Relaxed surfaces of Li3Ga3N4 (R3m)

Miller indices refer to the conventional cell with roughly a = 3.3 Å, c = 31.4 Å. A slab's termination, or an adsorbate's site, needn't be the most stable one. Unless it was free, the lattice is the bulk crystal's, which may come from another functional.

A (0001) slab (3 Ga, 3 Li and 4 N atoms), relaxed in r2SCAN with the first 3 atoms held:
10
Lattice="3.2578 0 0 -1.6289 2.8213 0 0 0 23.5744" pbc="T T F"
N 0 1.881 10.789
Ga 1.629 0.94 11.417
N 1.629 0.94 13.351
Li 0 0 7.046
N 1.629 0.94 8.088
Ga 0 1.881 8.87
Ga 0 1.881 14.025
Li 1.629 0.94 15.611
N 0 1.881 15.945
Li 0 0 16.704

A (11-20) slab (21 Ga, 21 Li and 28 N atoms), relaxed in r2SCAN:
70
Lattice="5.6426 0 0 1.8809 10.8491 0 0 0 23.8333" pbc="T T F"
Li 5.644 1.948 6.567
Li 3.638 4.49 6.579
N 3.701 2.494 6.817
Li 1.889 3.336 6.959
N 7.432 10.788 7.035
Ga 3.791 0.683 7.143
N 1.919 5.361 7.227
N 5.69 8.135 7.157
Ga 1.689 8.982 7.343
Ga 5.985 6.338 7.388
Li 4.702 3.18 8.427
N 0.894 2.513 8.479
Ga 0.894 0.609 8.586
Li 2.765 2.216 8.589
N 4.646 10.787 8.623
Li 0.963 4.42 8.738
N 4.756 5.514 8.705
Ga 2.894 6.225 8.651
N 2.841 8.199 8.693
Ga 4.685 8.834 8.651
Li 5.618 2.176 10.201
N 3.737 2.521 10.23
Ga 3.737 0.594 10.268
Li 1.886 3.152 10.291
Li 3.821 4.456 10.261
N 1.916 5.538 10.33
Ga 5.692 6.3 10.336
N 5.648 8.242 10.314
Ga 1.885 8.861 10.324
N 7.505 10.807 10.274
Ga 0.899 0.608 11.917
Li 2.811 2.127 11.917
N 0.918 2.534 11.917
Li 4.695 3.124 11.917
Li 0.968 4.48 11.917
N 4.731 5.541 11.917
Ga 2.85 6.276 11.917
N 2.84 8.228 11.917
Ga 4.706 8.876 11.917
N 4.678 10.819 11.917
Li 1.886 3.152 13.542
N 1.916 5.538 13.503
Ga 5.692 6.3 13.497
N 5.648 8.242 13.519
Ga 1.885 8.861 13.509
Ga 3.737 0.594 13.565
Li 5.618 2.176 13.633
N 3.737 2.521 13.604
Li 3.821 4.456 13.573
N 7.505 10.807 13.559
Li 0.963 4.42 15.095
N 4.756 5.514 15.128
N 2.841 8.199 15.14
Ga 0.894 0.609 15.248
Li 2.765 2.216 15.244
Ga 2.894 6.225 15.182
Ga 4.685 8.834 15.182
N 4.646 10.787 15.211
N 0.894 2.513 15.354
Li 4.702 3.18 15.406
Ga 5.985 6.338 16.445
Ga 1.689 8.982 16.49
N 1.919 5.361 16.606
Ga 3.791 0.683 16.69
N 5.69 8.135 16.676
N 7.432 10.788 16.798
Li 1.889 3.336 16.874
N 3.701 2.494 17.016
Li 5.644 1.948 17.266
Li 3.638 4.49 17.255

A (01-12) slab (12 Ga, 12 Li and 16 N atoms), relaxed in r2SCAN with the first 18 atoms held:
40
Lattice="3.2578 0 0 0 11.011 0 0 0 24.4695" pbc="T T F"
N 1.629 7.626 10.14
Li 0 2.447 10.197
N 0 4.83 10.61
Ga 1.629 10.788 10.688
N 1.629 1.68 11.018
Ga 0 8.085 11.174
Li 1.629 3.601 11.351
N 0 9.99 11.505
Li 0 1.143 11.88
Ga 0 5.238 12.59
N 0 7.144 12.92
Li 1.629 1.965 12.977
N 1.629 4.348 13.39
Ga 0 10.306 13.468
N 0 1.198 13.798
Ga 1.629 7.603 13.954
Li 0 3.119 14.131
N 1.629 9.508 14.284
Li 1.629 2.873 7.061
Ga 0 6.228 7.412
N 0 8.044 7.472
N 1.629 5.222 7.862
Ga 0 0.283 8.006
N 0 2.138 7.989
Ga 1.629 8.524 8.345
Li 0 4.024 8.512
N 1.629 10.479 8.635
Li 1.629 1.736 9.007
Ga 1.629 5.719 9.898
Li 1.629 0.701 14.763
Ga 1.629 4.615 15.463
N 1.629 6.6 15.685
Li 0 1.578 15.928
N 0 3.74 16.064
Ga 0 7.321 16.423
Ga 1.629 9.858 16.366
N 1.629 0.719 16.785
N 0 9.037 17.018
Li 1.629 2.724 17.103
Li 0 0.12 17.798

A (11-23) slab (21 Ga, 21 Li and 28 N atoms), relaxed in r2SCAN with the first 25 atoms held:
70
Lattice="5.6426 0 0 -0.9404 10.9707 0 0 0 25.1376" pbc="T T F"
Ga 2.821 5.499 10.522
N 2.821 7.412 10.81
Ga 4.702 8.034 10.903
N 4.702 9.946 11.19
Ga 2.821 10.585 11.286
Li 0 1.147 11.516
N 3.762 1.525 11.573
Li 1.881 2.133 11.664
Li 3.762 3.453 11.862
N 1.881 4.525 12.023
Ga 0 5.257 12.133
N 0 7.17 12.421
Ga 1.881 7.792 12.514
N 1.881 9.704 12.801
Ga 0 10.344 12.897
Li 2.821 0.905 13.127
N 0.94 1.283 13.184
Li 4.702 1.891 13.275
Li 0.94 3.211 13.473
N 4.702 4.283 13.634
Ga 2.821 5.015 13.744
N 2.821 6.928 14.031
Ga 4.702 7.55 14.125
N 4.702 9.462 14.412
Ga 2.821 10.102 14.508
Li 0.678 6.81 6.914
Li 4.379 3.491 7.047
N 4.821 5.384 7.241
N 2.671 7.718 7.65
Ga 3.12 5.883 7.752
Li 0.155 1.408 7.898
N 3.798 1.946 8.02
Ga 4.343 8.527 8.018
N 4.607 10.34 7.994
Ga 3.808 0.126 8.154
Li 2.155 2.976 8.416
N 1.861 4.966 8.884
Ga -0.026 5.57 8.981
N -0.042 7.592 9.181
Ga 1.793 8.249 9.318
N 1.837 10.187 9.539
Ga -0.036 10.835 9.636
Li 2.814 1.428 9.847
N 0.946 1.796 9.758
Li 4.713 2.529 9.795
Li 0.964 3.677 10.305
N 4.702 4.744 10.485
N 3.725 1.001 14.821
Li -0.047 0.759 14.958
Li 1.894 1.682 14.955
Li 3.858 2.85 15.097
N 1.885 3.982 15.213
Ga 0.023 4.726 15.346
N 0.027 6.647 15.59
Ga 1.857 7.28 15.74
N 1.843 9.191 16.01
Ga 0 9.895 16.233
Li 2.869 0.485 16.473
Ga 3.129 4.621 16.637
N 0.963 0.82 16.73
Li 0.824 2.792 16.735
N 4.721 3.675 16.663
Li 4.707 1.558 17.148
N 2.862 6.372 17.113
Ga 4.539 7.18 17.058
N 4.686 8.909 17.607
Ga 2.891 9.586 17.6
N 3.773 0.274 18.291
Li 2.128 1.028 18.454
Li 4.694 10.75 18.506
